Relaxed structures from a DFT study of interstitial Zr in Si (Fd-3m)

They can include metastable forms and reference structures, such as a clean host or a free molecule. Learned potentials proposed many of the starting structures, and made any amorphous part.

A periodic cell (Si256Zr, charge +1, net moment 3 μB), relaxed in r2SCAN:
257
Lattice="-10.8885 10.8885 10.8885 10.8885 -10.8885 10.8885 10.8885 10.8885 -10.8885" pbc="T T T"
Si 8.159 8.16 -5.438
Si 9.523 4.075 -4.076
Si 6.799 6.8 -4.078
Si 12.233 6.782 -4.059
Si 9.508 9.509 -4.06
Si 6.781 12.234 -4.059
Si 10.887 2.718 -2.719
Si 16.33 2.721 -2.723
Si 8.166 5.443 -2.72
Si 13.612 5.432 -2.71
Si 5.442 8.167 -2.72
Si 10.885 8.161 -2.706
Si 2.717 10.888 -2.719
Si 8.16 10.886 -2.707
Si 5.431 13.613 -2.71
Si 9.527 1.358 -1.359
Si 6.807 4.082 -1.359
Si 12.244 4.077 -1.355
Si 4.081 6.808 -1.359
Si 9.523 6.799 -1.352
Si 1.357 9.528 -1.359
Si 6.798 9.524 -1.352
Si 4.076 12.245 -1.355
Si 2.793 2.794 -0.071
Si 10.888 0 0.002
Si 8.168 2.722 0.001
Si 13.607 2.72 0.002
Si 10.887 5.441 0.005
Si 5.455 5.456 -0.003
Si 2.721 8.169 0
Si 8.167 8.168 0.003
Si -0.001 10.888 0.002
Si 5.44 10.888 0.005
Si 2.719 13.608 0.002
Si 17.67 1.379 1.343
Si 1.457 1.458 1.265
Si 1.378 17.671 1.343
Si 9.528 -1.36 1.362
Si 14.965 -1.361 1.362
Si 6.81 1.361 1.362
Si 12.247 1.36 1.362
Si 4.106 4.107 1.377
Si 9.527 4.082 1.364
Si 14.962 4.09 1.358
Si 1.36 6.811 1.362
Si 6.81 6.811 1.366
Si 12.246 6.807 1.362
Si -1.361 9.529 1.362
Si 4.081 9.528 1.364
Si 9.527 9.528 1.363
Si 1.359 12.248 1.362
Si 6.806 12.247 1.362
Si -1.361 14.966 1.362
Si 4.089 14.963 1.358
Si 10.888 -2.721 2.722
Zr -0.001 0 2.722
Si 2.812 0 2.722
Si 8.169 0 2.722
Si 13.606 0 2.722
Si 18.963 0 2.722
Si 5.459 2.728 2.725
Si 10.888 2.721 2.722
Si 16.316 2.728 2.72
Si -0.001 2.813 2.722
Si 8.17 5.447 2.723
Si 13.605 5.447 2.722
Si 2.727 5.46 2.725
Si -0.001 8.17 2.722
Si 5.446 8.171 2.723
Si 10.887 8.168 2.722
Si -2.722 10.888 2.722
Si 2.72 10.888 2.722
Si 8.167 10.889 2.722
Si -0.001 13.607 2.722
Si 5.446 13.606 2.722
Si 2.727 16.317 2.72
Si -0.001 18.964 2.723
Si 9.527 -4.082 4.081
Si 6.81 -1.361 4.083
Si 12.247 -1.36 4.083
Si 17.67 -1.379 4.102
Si 4.105 1.379 4.101
Si 9.528 1.36 4.083
Si 14.965 1.361 4.083
Si 1.378 4.106 4.101
Si 6.813 4.09 4.087
Si 12.248 4.082 4.081
Si -1.362 6.811 4.083
Si 4.089 6.814 4.087
Si 9.529 6.807 4.083
Si -4.083 9.528 4.081
Si 1.359 9.529 4.083
Si 6.806 9.53 4.083
Si -1.361 12.248 4.083
Si 4.081 12.249 4.081
Si 1.36 14.966 4.083
Si -1.38 17.67 4.102
Si 1.457 -1.458 4.18
Si -1.459 1.458 4.18
Si 10.887 -5.441 5.44
Si 16.33 -5.446 5.444
Si 8.168 -2.722 5.444
Si 13.607 -2.72 5.442
Si 10.888 0 5.443
Si 8.168 2.72 5.442
Si 13.607 2.722 5.444
Si 5.445 5.446 5.444
Si 10.888 5.441 5.44
Si -2.723 8.169 5.444
Si 2.719 8.169 5.442
Si 8.166 8.167 5.442
Si -5.442 10.888 5.44
Si -0.001 10.888 5.443
Si 5.44 10.889 5.44
Si -2.721 13.608 5.443
Si 2.721 13.608 5.444
Si 2.793 -2.794 5.516
Si -0.001 0 5.535
Si 5.459 0.002 5.45
Si 16.316 -0.002 5.45
Si 2.727 2.728 5.451
Si -2.794 2.794 5.516
Si 0.001 5.46 5.45
Si -0.003 16.317 5.45
Si 9.523 -6.799 6.797
Si 6.807 -4.082 6.804
Si 12.244 -4.077 6.8
Si 9.527 -1.358 6.804
Si 14.962 -1.364 6.812
Si 4.106 -1.346 6.829
Si 1.378 1.379 6.829
Si 6.813 1.364 6.812
Si 12.248 1.358 6.804
Si -1.346 4.107 6.829
Si 4.087 4.088 6.81
Si 9.531 4.077 6.8
Si 14.968 4.082 6.804
Si -4.083 6.808 6.804
Si 1.363 6.814 6.812
Si 6.806 6.807 6.803
Si 12.252 6.799 6.797
Si -1.359 9.528 6.804
Si 4.076 9.532 6.8
Si 9.527 9.528 6.8
Si -4.078 12.245 6.8
Si 1.357 12.249 6.804
Si 6.798 12.253 6.797
Si 4.081 14.969 6.804
Si 8.166 -5.443 8.165
Si 13.612 -5.432 8.155
Si 5.455 -2.725 8.179
Si 10.887 -2.718 8.164
Si 2.727 0.002 8.182
Si 8.17 0 8.17
Si 0.001 2.728 8.182
Si 5.445 2.721 8.168
Si 10.888 2.718 8.164
Si 2.721 5.446 8.168
Si 8.163 5.432 8.155
Si 13.609 5.443 8.165
Si -2.726 5.456 8.178
Si -5.443 8.167 8.165
Si 0 8.171 8.17
Si 5.431 8.163 8.155
Si 10.89 8.161 8.151
Si -2.719 10.888 8.164
Si 2.717 10.889 8.164
Si 8.16 10.891 8.151
Si -5.433 13.614 8.155
Si 6.799 -6.801 9.523
Si 12.233 -6.782 9.504
Si 4.081 -4.082 9.53
Si 9.523 -4.075 9.521
Si 1.36 -1.361 9.533
Si 6.81 -1.357 9.534
Si -1.362 1.361 9.533
Si 4.089 1.364 9.536
Si 9.529 1.361 9.529
Si -4.083 4.082 9.53
Si 1.363 4.09 9.536
Si 6.806 4.081 9.529
Si 12.252 4.075 9.521
Si -6.801 6.8 9.523
Si -1.358 6.811 9.534
Si 4.08 6.807 9.529
Si 9.542 6.782 9.504
Si -4.076 9.524 9.521
Si 1.36 9.53 9.529
Si 6.781 9.543 9.504
Si -6.783 12.234 9.504
Si 4.074 12.253 9.521
Si 8.094 8.095 10.817
Si 8.159 -8.16 10.883
Si 5.442 -5.443 10.889
Si 10.885 -5.429 10.883
Si 2.721 -2.722 10.892
Si 8.167 -2.719 10.891
Si -0.001 0 10.893
Si 5.446 0 10.893
Si -2.723 2.722 10.891
Si 2.719 2.72 10.892
Si 8.166 2.719 10.889
Si -5.443 5.443 10.889
Si 0 5.447 10.893
Si 5.431 5.432 10.886
Si 10.89 5.429 10.883
Si -8.161 8.16 10.883
Si -2.72 8.168 10.891
Si 2.718 8.166 10.889
Si -5.43 10.886 10.883
Si 5.428 10.891 10.883
Si 9.508 -6.782 12.232
Si 6.798 -4.075 12.247
Si -4.076 6.799 12.247
Si 9.43 9.431 12.153
Si -6.783 9.509 12.232
Si 4.081 -1.358 12.25
Si 1.359 1.36 12.252
Si 6.806 1.361 12.253
Si -1.359 4.082 12.25
Si 4.076 4.077 12.254
Si 1.36 6.807 12.253
Si 6.781 6.782 12.265
Si 8.16 -5.429 13.609
Si 5.44 -2.718 13.61
Si 2.72 0 13.611
Si -0.001 2.721 13.611
Si 5.44 2.717 13.611
Si -2.718 5.441 13.61
Si 2.717 5.441 13.611
Si 8.16 5.429 13.613
Si -5.43 8.161 13.609
Si 5.428 8.161 13.613
Si 6.781 -6.782 14.956
Si 4.076 -4.077 14.968
Si 1.359 -1.36 14.97
Si -1.361 1.36 14.97
Si 4.081 1.358 14.972
Si -4.078 4.077 14.968
Si 1.357 4.082 14.972
Si 6.798 4.075 14.975
Si -6.783 6.782 14.956
Si 4.074 6.799 14.975
Si 5.431 -5.432 16.336
Si 2.719 -2.72 16.33
Si -0.001 0 16.329
Si -2.721 2.72 16.33
Si 2.721 2.722 16.33
Si -5.433 5.432 16.336
Si 4.089 -1.364 17.686
Si 1.36 1.361 17.689
Si 4.081 4.082 17.692
Si 2.727 -0.002 19.04
Si -0.003 2.728 19.04
Si 1.378 -1.379 20.393
Si -1.38 1.379 20.393
Si -0.001 0 21.686

A periodic cell (Si256Zr, net moment 2 μB), relaxed in r2SCAN:
257
Lattice="-10.8885 10.8885 10.8885 10.8885 -10.8885 10.8885 10.8885 10.8885 -10.8885" pbc="T T T"
Si 9.515 6.793 -6.793
Si 6.793 9.516 -6.793
Si 5.442 5.443 -5.443
Si 13.671 8.098 -5.376
Si 8.163 8.163 -5.441
Si 10.883 10.883 -5.387
Si 8.098 13.672 -5.376
Si 9.524 4.077 -4.078
Si 6.803 6.803 -4.081
Si 12.232 6.781 -4.058
Si 4.077 9.524 -4.078
Si 9.515 9.516 -4.071
Si 6.78 12.232 -4.058
Si 10.887 2.719 -2.719
Si 16.331 2.723 -2.724
Si 8.165 5.443 -2.72
Si 13.611 5.432 -2.71
Si 5.442 8.165 -2.72
Si 10.883 8.164 -2.711
Si 2.719 10.887 -2.719
Si 8.163 10.883 -2.711
Si 5.431 13.611 -2.71
Si 2.723 16.331 -2.724
Si 9.527 1.359 -1.36
Si 14.967 1.364 -1.365
Si 6.806 4.082 -1.359
Si 12.246 4.076 -1.353
Si 4.081 6.806 -1.359
Si 9.524 6.8 -1.355
Si 1.359 9.528 -1.36
Si 6.8 9.524 -1.355
Si 4.075 12.247 -1.353
Si 1.363 14.967 -1.365
Si 2.774 2.774 -0.052
Si 10.888 0.001 0.002
Si 16.324 0.005 -0.001
Si 8.167 2.721 0.001
Si 13.609 2.719 0.004
Si 10.887 5.442 0.003
Si 5.45 5.451 0
Si 2.72 8.167 0.001
Si 8.165 8.166 0.003
Si 0.001 10.889 0.002
Si 5.441 10.887 0.003
Si 10.887 10.887 0.002
Si 2.718 13.609 0.004
Si 0.005 16.324 -0.001
Si 1.44 1.44 1.282
Si 9.528 -1.36 1.362
Si 14.97 -1.36 1.362
Si 6.807 1.36 1.362
Si 12.249 1.359 1.364
Si 17.687 1.37 1.352
Si 4.099 4.1 1.378
Si 9.527 4.082 1.363
Si 14.967 4.087 1.359
Si 1.36 6.807 1.362
Si 6.808 6.808 1.366
Si 12.247 6.807 1.361
Si -1.36 9.529 1.362
Si 4.081 9.528 1.363
Si 9.526 9.527 1.362
Si 1.358 12.249 1.364
Si 6.806 12.248 1.361
Si -1.36 14.971 1.362
Si 4.087 14.967 1.359
Si 1.37 17.687 1.352
Si 10.888 -2.72 2.721
Si 16.321 -2.725 2.728
Zr 0.006 0.007 2.716
Si 2.836 -0.017 2.74
Si 8.168 0 2.722
Si 13.609 -0.002 2.724
Si 18.997 -0.005 2.728
Si 5.458 2.73 2.728
Si 10.888 2.72 2.721
Si 16.324 2.724 2.717
Si -0.018 2.836 2.74
Si 8.171 5.448 2.724
Si 13.608 5.446 2.72
Si 2.729 5.458 2.728
Si 0 8.169 2.722
Si 5.448 8.172 2.724
Si 10.889 8.168 2.722
Si -2.721 10.889 2.721
Si 2.72 10.889 2.721
Si 8.168 10.89 2.722
Si -0.002 13.609 2.724
Si 5.446 13.608 2.72
Si -2.725 16.322 2.728
Si 2.723 16.325 2.717
Si -0.006 18.997 2.728
Si 9.527 -4.08 4.079
Si 14.965 -4.088 4.086
Si 6.806 -1.36 4.082
Si 12.248 -1.362 4.084
Si 4.108 1.38 4.103
Si 9.528 1.361 4.082
Si 14.97 1.36 4.082
Si 1.379 4.109 4.103
Si 6.815 4.09 4.087
Si 12.25 4.08 4.079
Si -1.36 6.806 4.082
Si 4.09 6.815 4.087
Si 9.531 6.808 4.083
Si -4.081 9.527 4.079
Si 1.36 9.529 4.082
Si 6.808 9.531 4.083
Si -1.362 12.249 4.084
Si 4.08 12.25 4.079
Si 1.36 14.971 4.082
Si 1.49 -1.441 4.163
Si -1.441 1.49 4.163
Si 10.886 -5.44 5.439
Si 8.166 -2.72 5.442
Si 13.607 -2.723 5.445
Si 10.888 0.001 5.442
Si 16.321 -0.005 5.447
Si 2.728 2.729 5.448
Si 8.169 2.72 5.444
Si 13.61 2.721 5.443
Si 5.446 5.446 5.445
Si 10.89 5.439 5.438
Si -2.72 8.167 5.442
Si 2.72 8.17 5.444
Si 8.168 8.169 5.444
Si -5.441 10.887 5.439
Si 0.001 10.889 5.442
Si 5.439 10.891 5.438
Si -2.723 13.608 5.445
Si 2.72 13.611 5.443
Si -0.006 16.322 5.447
Si 5.458 0.006 5.452
Si 0.006 5.458 5.452
Si 6.806 -4.081 6.803
Si 12.245 -4.08 6.802
Si 9.527 -1.357 6.802
Si 4.102 -1.346 6.825
Si 1.37 1.371 6.812
Si 6.815 1.363 6.814
Si 12.25 1.359 6.804
Si -1.347 4.103 6.825
Si 4.086 4.086 6.809
Si 9.531 4.078 6.8
Si 14.97 4.082 6.804
Si -4.082 6.807 6.803
Si 1.363 6.816 6.814
Si 6.807 6.807 6.804
Si 12.251 6.796 6.795
Si -1.358 9.527 6.802
Si 4.077 9.532 6.8
Si 9.528 9.529 6.805
Si -4.081 12.245 6.802
Si 1.359 12.25 6.804
Si 6.796 12.252 6.795
Si 4.081 14.97 6.804
Si 8.165 -5.442 8.164
Si 13.611 -5.438 8.16
Si 5.453 -2.722 8.176
Si 10.886 -2.717 8.162
Si 2.723 0.005 8.175
Si 8.172 0.002 8.172
Si 0.005 2.724 8.175
Si 5.446 2.723 8.168
Si 10.891 2.72 8.165
Si 2.723 5.447 8.168
Si 8.166 5.435 8.157
Si -2.723 5.454 8.176
Si -5.443 8.166 8.164
Si 0.002 8.173 8.172
Si 5.435 8.166 8.157
Si 10.894 8.159 8.153
Si -2.717 10.887 8.162
Si 2.719 10.891 8.165
Si 8.159 10.895 8.153
Si -5.438 13.611 8.16
Si 6.802 -6.802 9.524
Si 12.233 -6.789 9.511
Si 4.081 -4.081 9.529
Si 9.524 -4.073 9.52
Si 1.36 -1.36 9.529
Si 6.81 -1.357 9.533
Si -1.36 1.36 9.529
Si 4.087 1.364 9.532
Si 9.531 1.362 9.531
Si -4.082 4.082 9.529
Si 1.363 4.087 9.532
Si 6.807 4.082 9.529
Si -6.803 6.802 9.525
Si -1.357 6.811 9.533
Si 4.081 6.807 9.529
Si 9.542 6.786 9.508
Si -4.074 9.524 9.52
Si 1.362 9.532 9.531
Si 6.786 9.542 9.508
Si -6.789 12.233 9.511
Si 8.098 8.098 10.828
Si 10.871 10.871 10.774
Si 8.162 -8.16 10.882
Si 5.442 -5.442 10.888
Si 10.882 -5.43 10.881
Si 2.72 -2.72 10.889
Si 8.166 -2.719 10.89
Si 5.446 0.003 10.891
Si -2.721 2.721 10.889
Si 2.718 2.719 10.89
Si 8.168 2.722 10.89
Si -5.442 5.442 10.888
Si 0.002 5.446 10.891
Si 5.431 5.432 10.888
Si -8.16 8.163 10.882
Si -2.719 8.167 10.89
Si 2.722 8.168 10.89
Si -5.431 10.882 10.881
Si 9.447 9.448 12.121
Si 9.508 -6.78 12.231
Si 6.796 -4.073 12.248
Si 4.08 -1.357 12.249
Si -1.357 4.08 12.249
Si -4.073 6.796 12.248
Si -6.78 9.508 12.231
Si 1.358 1.359 12.25
Si 6.806 1.362 12.252
Si 4.075 4.076 12.253
Si 1.361 6.807 12.252
Si 6.78 6.781 12.267
Si 8.159 -5.43 13.605
Si 5.439 -2.716 13.609
Si 2.72 0.001 13.61
Si 0.001 2.72 13.61
Si 5.441 2.719 13.612
Si -2.716 5.439 13.609
Si 2.719 5.442 13.612
Si -5.431 8.159 13.605
Si 6.786 -6.786 14.957
Si 4.077 -4.078 14.967
Si 1.36 -1.36 14.971
Si -1.36 1.361 14.971
Si 4.081 1.359 14.972
Si -4.078 4.078 14.967
Si 1.359 4.082 14.972
Si 6.8 4.077 14.975
Si -6.786 6.786 14.957
Si 5.435 -5.435 16.333
Si 2.72 -2.722 16.33
Si 0 0 16.331
Si -2.722 2.72 16.33
Si 2.72 2.721 16.332
Si -5.435 5.435 16.333
Si 4.09 -1.364 17.684
Si 1.36 1.36 17.692
Si -1.365 4.09 17.684
Si 4.081 4.082 17.693
Si 2.729 -0.006 19.041
Si -0.006 2.73 19.041
Si 1.379 -1.381 20.39
Si -1.381 1.38 20.39
